Relaxed surfaces of TaPdNi2 (P4mm)

Miller indices refer to the conventional cell with roughly a = 3.7 Å, c = 22.7 Å. A slab's termination, or an adsorbate's site, needn't be the most stable one. Unless it was free, the lattice is the bulk crystal's, which may come from another functional.

A (001) slab (12 Ni, 6 Pd and 6 Ta atoms), relaxed in RPBE with the first 12 atoms held:
24
Lattice="3.7904 0 0 0 3.7904 0 0 0 35.8124" pbc="T T F"
Pd 1.895 0 6.32
Pd 0 1.895 6.32
Ta 0 0 8.241
Ni 1.895 1.895 8.221
Ni 1.895 0 10.043
Ni 0 1.895 10.043
Ni 0 0 11.863
Ta 1.895 1.895 11.862
Ni 1.895 0 13.681
Ni 0 1.895 13.681
Ta 0 0 15.502
Ni 1.895 1.895 15.501
Ni 1.895 0 17.321
Ni 0 1.895 17.321
Ni 0 0 19.142
Ta 1.895 1.895 19.14
Ni 1.895 0 20.967
Ni 0 1.895 20.967
Pd 1.895 1.895 22.836
Ta 0 0 22.874
Pd 1.895 0 25.01
Pd 0 1.895 25.01
Ta 1.895 1.895 27.016
Pd 0 0 27.199

A (001) slab with C added as an adsorbate (1 C, 48 Ni, 24 Pd and 24 Ta atoms), relaxed in RPBE with the first 48 atoms held:
97
Lattice="7.5807 0 0 0 7.5807 0 0 0 35.8124" pbc="T T F"
Pd 1.895 0 6.32
Pd 5.686 0 6.32
Pd 0 1.895 6.32
Pd 3.79 1.895 6.32
Pd 1.895 3.79 6.32
Pd 5.686 3.79 6.32
Pd 0 5.686 6.32
Pd 3.79 5.686 6.32
Ta 0 0 8.241
Ta 3.79 0 8.241
Ni 1.895 1.895 8.221
Ni 5.686 1.895 8.221
Ta 0 3.79 8.241
Ta 3.79 3.79 8.241
Ni 1.895 5.686 8.221
Ni 5.686 5.686 8.221
Ni 1.895 0 10.043
Ni 5.686 0 10.043
Ni 0 1.895 10.043
Ni 3.79 1.895 10.043
Ni 1.895 3.79 10.043
Ni 5.686 3.79 10.043
Ni 0 5.686 10.043
Ni 3.79 5.686 10.043
Ni 0 0 11.863
Ni 3.79 0 11.863
Ta 1.895 1.895 11.862
Ta 5.686 1.895 11.862
Ni 0 3.79 11.863
Ni 3.79 3.79 11.863
Ta 1.895 5.686 11.862
Ta 5.686 5.686 11.862
Ni 1.895 0 13.681
Ni 5.686 0 13.681
Ni 0 1.895 13.681
Ni 3.79 1.895 13.681
Ni 1.895 3.79 13.681
Ni 5.686 3.79 13.681
Ni 0 5.686 13.681
Ni 3.79 5.686 13.681
Ta 0 0 15.502
Ta 3.79 0 15.502
Ni 1.895 1.895 15.501
Ni 5.686 1.895 15.501
Ta 0 3.79 15.502
Ta 3.79 3.79 15.502
Ni 1.895 5.686 15.501
Ni 5.686 5.686 15.501
Ni 1.895 0 17.321
Ni 5.686 0 17.321
Ni 0 1.894 17.321
Ni 3.791 1.894 17.321
Ni 1.895 3.79 17.32
Ni 5.686 3.79 17.321
Ni 0 5.686 17.321
Ni 3.791 5.686 17.321
Ni 0 0 19.142
Ni 3.79 0 19.142
Ta 1.895 1.897 19.143
Ta 5.686 1.893 19.145
Ni 0.001 3.79 19.138
Ni 3.79 3.79 19.138
Ta 1.895 5.684 19.143
Ta 5.686 5.687 19.145
Ni 1.895 0 20.963
Ni 5.686 0 20.965
Ni 0.005 1.904 20.968
Ni 3.786 1.904 20.968
Ni 1.895 3.79 20.966
Ni 5.686 3.79 20.96
Ni 0.005 5.677 20.968
Ni 3.786 5.677 20.968
Pd 1.895 1.904 22.848
Pd 5.686 1.901 22.829
Pd 1.895 5.676 22.848
Pd 5.686 5.679 22.829
Ta 0.013 0 22.865
Ta 3.777 0 22.865
Ta 3.8 3.79 22.892
Ta 7.571 3.79 22.892
Pd 5.686 0 24.862
Pd 1.895 0 24.999
Pd -0.001 1.882 25.048
Pd 3.791 1.882 25.048
Pd 1.895 3.79 25.028
Pd 5.686 3.79 24.966
Pd -0.001 5.699 25.048
Pd 3.791 5.699 25.048
Ta 5.686 1.654 26.991
Ta 1.895 1.817 26.965
Ta 1.895 5.764 26.965
Ta 5.686 5.927 26.991
Pd 3.845 3.79 27.253
Pd 7.526 3.79 27.253
C 5.686 0 28.142
Pd 0.418 0 28.234
Pd 3.372 0 28.234

A (001) slab (48 Ni, 24 Pd and 24 Ta atoms), relaxed in RPBE with the first 48 atoms held:
96
Lattice="7.5807 0 0 0 7.5807 0 0 0 35.8124" pbc="T T F"
Pd 1.895 0 6.32
Pd 5.686 0 6.32
Pd 0 1.895 6.32
Pd 3.79 1.895 6.32
Pd 1.895 3.79 6.32
Pd 5.686 3.79 6.32
Pd 0 5.686 6.32
Pd 3.79 5.686 6.32
Ta 0 0 8.241
Ta 3.79 0 8.241
Ni 1.895 1.895 8.221
Ni 5.686 1.895 8.221
Ta 0 3.79 8.241
Ta 3.79 3.79 8.241
Ni 1.895 5.686 8.221
Ni 5.686 5.686 8.221
Ni 1.895 0 10.043
Ni 5.686 0 10.043
Ni 0 1.895 10.043
Ni 3.79 1.895 10.043
Ni 1.895 3.79 10.043
Ni 5.686 3.79 10.043
Ni 0 5.686 10.043
Ni 3.79 5.686 10.043
Ni 0 0 11.863
Ni 3.79 0 11.863
Ta 1.895 1.895 11.862
Ta 5.686 1.895 11.862
Ni 0 3.79 11.863
Ni 3.79 3.79 11.863
Ta 1.895 5.686 11.862
Ta 5.686 5.686 11.862
Ni 1.895 0 13.681
Ni 5.686 0 13.681
Ni 0 1.895 13.681
Ni 3.79 1.895 13.681
Ni 1.895 3.79 13.681
Ni 5.686 3.79 13.681
Ni 0 5.686 13.681
Ni 3.79 5.686 13.681
Ta 0 0 15.502
Ta 3.79 0 15.502
Ni 1.895 1.895 15.501
Ni 5.686 1.895 15.501
Ta 0 3.79 15.502
Ta 3.79 3.79 15.502
Ni 1.895 5.686 15.501
Ni 5.686 5.686 15.501
Ni 1.895 0 17.323
Ni 5.686 0 17.323
Ni 0 1.894 17.322
Ni 3.79 1.894 17.322
Ni 1.895 3.79 17.321
Ni 5.686 3.79 17.321
Ni 0 5.686 17.322
Ni 3.79 5.686 17.322
Ni 0 0 19.144
Ni 3.79 0 19.144
Ta 1.895 1.896 19.142
Ta 5.686 1.896 19.142
Ni 0 3.79 19.139
Ni 3.79 3.79 19.139
Ta 1.895 5.684 19.142
Ta 5.686 5.684 19.142
Ni 1.895 0 20.965
Ni 5.686 0 20.964
Ni 0.001 1.908 20.969
Ni 3.79 1.908 20.969
Ni 1.895 3.79 20.971
Ni 5.686 3.79 20.971
Ni 0.001 5.673 20.969
Ni 3.79 5.673 20.969
Ta 0.003 0 22.849
Ta 3.788 0 22.849
Pd 1.895 1.911 22.842
Pd 5.686 1.908 22.839
Pd 1.895 5.67 22.842
Pd 5.686 5.673 22.839
Ta 3.792 3.79 22.899
Ta 7.579 3.79 22.899
Pd 1.895 0 24.94
Pd 5.686 0 24.928
Pd 0 1.887 25.022
Pd 3.791 1.887 25.022
Pd 0 5.693 25.022
Pd 3.791 5.693 25.022
Pd 1.895 3.79 25.099
Pd 5.686 3.79 25.088
Ta 1.895 1.718 26.945
Ta 5.686 1.698 26.943
Ta 1.895 5.863 26.945
Ta 5.686 5.883 26.943
Pd 3.815 3.79 27.319
Pd 7.556 3.79 27.319
Pd 0.027 0 28.062
Pd 3.763 0 28.062

A (001) slab with O added as an adsorbate (48 Ni, 1 O, 24 Pd and 24 Ta atoms), relaxed in RPBE with the first 48 atoms held:
97
Lattice="7.5807 0 0 0 7.5807 0 0 0 35.8124" pbc="T T F"
Pd 1.895 0 6.32
Pd 5.686 0 6.32
Pd 0 1.895 6.32
Pd 3.79 1.895 6.32
Pd 1.895 3.79 6.32
Pd 5.686 3.79 6.32
Pd 0 5.686 6.32
Pd 3.79 5.686 6.32
Ta 0 0 8.241
Ta 3.79 0 8.241
Ni 1.895 1.895 8.221
Ni 5.686 1.895 8.221
Ta 0 3.79 8.241
Ta 3.79 3.79 8.241
Ni 1.895 5.686 8.221
Ni 5.686 5.686 8.221
Ni 1.895 0 10.043
Ni 5.686 0 10.043
Ni 0 1.895 10.043
Ni 3.79 1.895 10.043
Ni 1.895 3.79 10.043
Ni 5.686 3.79 10.043
Ni 0 5.686 10.043
Ni 3.79 5.686 10.043
Ni 0 0 11.863
Ni 3.79 0 11.863
Ta 1.895 1.895 11.862
Ta 5.686 1.895 11.862
Ni 0 3.79 11.863
Ni 3.79 3.79 11.863
Ta 1.895 5.686 11.862
Ta 5.686 5.686 11.862
Ni 1.895 0 13.681
Ni 5.686 0 13.681
Ni 0 1.895 13.681
Ni 3.79 1.895 13.681
Ni 1.895 3.79 13.681
Ni 5.686 3.79 13.681
Ni 0 5.686 13.681
Ni 3.79 5.686 13.681
Ta 0 0 15.502
Ta 3.79 0 15.502
Ni 1.895 1.895 15.501
Ni 5.686 1.895 15.501
Ta 0 3.79 15.502
Ta 3.79 3.79 15.502
Ni 1.895 5.686 15.501
Ni 5.686 5.686 15.501
Ni 0 1.893 17.322
Ni 3.79 1.893 17.322
Ni 1.895 3.788 17.321
Ni 5.686 3.788 17.324
Ni 0 5.683 17.322
Ni 3.79 5.683 17.322
Ni 1.895 7.578 17.323
Ni 5.686 7.578 17.32
Ta 1.895 1.896 19.145
Ta 5.686 1.884 19.144
Ni 0 3.786 19.142
Ni 3.791 3.786 19.142
Ta 1.895 5.676 19.145
Ta 5.686 5.687 19.144
Ni 0 7.576 19.141
Ni 3.79 7.576 19.141
Ni -0.001 1.887 20.971
Ni 3.791 1.887 20.971
Ni 1.895 3.783 20.967
Ni 5.686 3.783 20.962
Ni -0.001 5.68 20.971
Ni 3.791 5.68 20.971
Ni 1.895 7.574 20.961
Ni 5.686 7.574 20.965
Pd 1.895 1.897 22.837
Pd 5.686 1.862 22.843
Pd 1.895 5.666 22.837
Pd 5.686 5.702 22.843
Ta 3.837 3.782 22.871
Ta 7.534 3.782 22.871
Ta 0.04 7.572 22.887
Ta 3.75 7.572 22.887
Pd 1.895 3.781 24.863
Pd 5.686 7.571 24.921
Pd 5.686 3.779 24.971
Pd 1.895 7.57 24.992
Pd 3.798 1.884 25.083
Pd 7.573 1.884 25.083
Pd 3.799 5.677 25.084
Pd 7.572 5.677 25.084
Ta 5.686 1.626 27.041
Ta 1.895 2.183 26.956
Ta 1.895 5.374 26.956
Ta 5.686 5.933 27.041
Pd 4.107 3.778 27.393
Pd 7.264 3.778 27.393
Pd 0.506 7.567 27.494
Pd 3.284 7.567 27.494
O 5.686 7.569 28.177

A (001) slab with O added as an adsorbate (48 Ni, 1 O, 24 Pd and 24 Ta atoms), relaxed in RPBE with the first 48 atoms held:
97
Lattice="7.5807 0 0 0 7.5807 0 0 0 35.8124" pbc="T T F"
Pd 1.895 0 6.32
Pd 5.686 0 6.32
Pd 0 1.895 6.32
Pd 3.79 1.895 6.32
Pd 1.895 3.79 6.32
Pd 5.686 3.79 6.32
Pd 0 5.686 6.32
Pd 3.79 5.686 6.32
Ta 0 0 8.241
Ta 3.79 0 8.241
Ni 1.895 1.895 8.221
Ni 5.686 1.895 8.221
Ta 0 3.79 8.241
Ta 3.79 3.79 8.241
Ni 1.895 5.686 8.221
Ni 5.686 5.686 8.221
Ni 1.895 0 10.043
Ni 5.686 0 10.043
Ni 0 1.895 10.043
Ni 3.79 1.895 10.043
Ni 1.895 3.79 10.043
Ni 5.686 3.79 10.043
Ni 0 5.686 10.043
Ni 3.79 5.686 10.043
Ni 0 0 11.863
Ni 3.79 0 11.863
Ta 1.895 1.895 11.862
Ta 5.686 1.895 11.862
Ni 0 3.79 11.863
Ni 3.79 3.79 11.863
Ta 1.895 5.686 11.862
Ta 5.686 5.686 11.862
Ni 1.895 0 13.681
Ni 5.686 0 13.681
Ni 0 1.895 13.681
Ni 3.79 1.895 13.681
Ni 1.895 3.79 13.681
Ni 5.686 3.79 13.681
Ni 0 5.686 13.681
Ni 3.79 5.686 13.681
Ta 0 0 15.502
Ta 3.79 0 15.502
Ni 1.895 1.895 15.501
Ni 5.686 1.895 15.501
Ta 0 3.79 15.502
Ta 3.79 3.79 15.502
Ni 1.895 5.686 15.501
Ni 5.686 5.686 15.501
Ni 1.895 0 17.319
Ni 0 1.895 17.319
Ni 3.79 1.895 17.319
Ni 1.895 3.79 17.319
Ni 5.686 3.792 17.32
Ni 3.792 5.686 17.32
Ni 7.579 5.686 17.32
Ni 5.686 7.579 17.32
Ni 0 0 19.137
Ni 3.79 0 19.137
Ta 1.895 1.895 19.142
Ta 5.686 1.895 19.141
Ni 0 3.79 19.137
Ni 3.79 3.79 19.137
Ta 1.895 5.686 19.141
Ta 5.686 5.686 19.149
Ni 1.895 0.001 20.964
Ni 5.686 0.004 20.962
Ni 0.001 1.895 20.964
Ni 3.789 1.895 20.964
Ni 1.895 3.789 20.964
Ni 5.686 3.786 20.962
Ni 0.004 5.686 20.962
Ni 3.786 5.686 20.962
Pd 5.686 1.895 22.843
Pd 1.895 5.686 22.843
Pd 5.686 5.686 22.819
Ta 0.008 0.008 22.876
Ta 3.782 0.008 22.876
Pd 1.895 1.895 22.85
Ta 0.008 3.782 22.876
Ta 3.782 3.782 22.876
Pd 1.895 0.002 25.015
Pd 0.002 1.895 25.015
Pd 3.789 1.895 25.015
Pd 1.895 3.789 25.015
Pd 5.686 3.796 24.987
Pd 3.796 5.686 24.987
Pd 7.575 5.686 24.987
Pd 5.686 7.575 24.987
Ta 5.686 1.895 26.917
Ta 1.895 5.686 26.917
Ta 5.686 5.686 26.959
Pd 3.817 3.817 27.19
Pd 7.554 3.817 27.19
Pd 3.817 7.554 27.19
Pd 7.554 7.554 27.19
Ta 1.895 1.895 27.63
O 1.895 1.895 29.363

A (001) slab (48 Ni, 24 Pd and 24 Ta atoms), relaxed in RPBE with the first 48 atoms held:
96
Lattice="7.5807 0 0 0 7.5807 0 0 0 35.8124" pbc="T T F"
Pd 1.895 0 6.32
Pd 5.686 0 6.32
Pd 0 1.895 6.32
Pd 3.79 1.895 6.32
Pd 1.895 3.79 6.32
Pd 5.686 3.79 6.32
Pd 0 5.686 6.32
Pd 3.79 5.686 6.32
Ta 0 0 8.241
Ta 3.79 0 8.241
Ni 1.895 1.895 8.221
Ni 5.686 1.895 8.221
Ta 0 3.79 8.241
Ta 3.79 3.79 8.241
Ni 1.895 5.686 8.221
Ni 5.686 5.686 8.221
Ni 1.895 0 10.043
Ni 5.686 0 10.043
Ni 0 1.895 10.043
Ni 3.79 1.895 10.043
Ni 1.895 3.79 10.043
Ni 5.686 3.79 10.043
Ni 0 5.686 10.043
Ni 3.79 5.686 10.043
Ni 0 0 11.863
Ni 3.79 0 11.863
Ta 1.895 1.895 11.862
Ta 5.686 1.895 11.862
Ni 0 3.79 11.863
Ni 3.79 3.79 11.863
Ta 1.895 5.686 11.862
Ta 5.686 5.686 11.862
Ni 1.895 0 13.681
Ni 5.686 0 13.681
Ni 0 1.895 13.681
Ni 3.79 1.895 13.681
Ni 1.895 3.79 13.681
Ni 5.686 3.79 13.681
Ni 0 5.686 13.681
Ni 3.79 5.686 13.681
Ta 0 0 15.502
Ta 3.79 0 15.502
Ni 1.895 1.895 15.501
Ni 5.686 1.895 15.501
Ta 0 3.79 15.502
Ta 3.79 3.79 15.502
Ni 1.895 5.686 15.501
Ni 5.686 5.686 15.501
Ni 1.895 0 17.32
Ni 5.686 0 17.32
Ni 0 1.895 17.32
Ni 3.79 1.895 17.321
Ni 1.895 3.79 17.32
Ni 5.686 3.79 17.32
Ni 0 5.685 17.321
Ni 3.79 5.685 17.319
Ni 0 0 19.138
Ni 3.79 -0.001 19.138
Ta 1.892 1.895 19.141
Ta 5.688 1.895 19.141
Ni 0 3.79 19.138
Ni 3.79 3.79 19.138
Ta 1.898 5.685 19.141
Ta 5.683 5.685 19.141
Ni 1.895 -0.001 20.965
Ni 5.685 -0.001 20.965
Ni 0 1.895 20.963
Ni 3.79 1.895 20.96
Ni 1.896 3.79 20.965
Ni 5.685 3.79 20.965
Ni 0 5.685 20.96
Ni 3.79 5.685 20.963
Pd 1.887 1.894 22.836
Pd 5.693 1.894 22.836
Pd 1.903 5.684 22.836
Pd 5.677 5.685 22.836
Ta 3.79 0.023 22.871
Ta 0 3.813 22.871
Ta 3.791 3.766 22.871
Ta 0 7.556 22.871
Pd 0 1.894 24.936
Pd 3.79 5.684 24.935
Pd 1.895 -0.001 25.041
Pd 5.685 -0.001 25.04
Pd 3.79 1.894 24.992
Pd 1.895 3.789 25.041
Pd 5.686 3.789 25.042
Pd 0 5.685 24.991
Ta 1.674 1.898 26.999
Ta 5.907 1.893 26.999
Ta 2.114 5.683 26.997
Ta 5.467 5.688 26.997
Pd 3.788 0.255 27.308
Pd 3.792 3.537 27.307
Pd 7.578 4.046 27.307
Pd 0.002 7.327 27.305
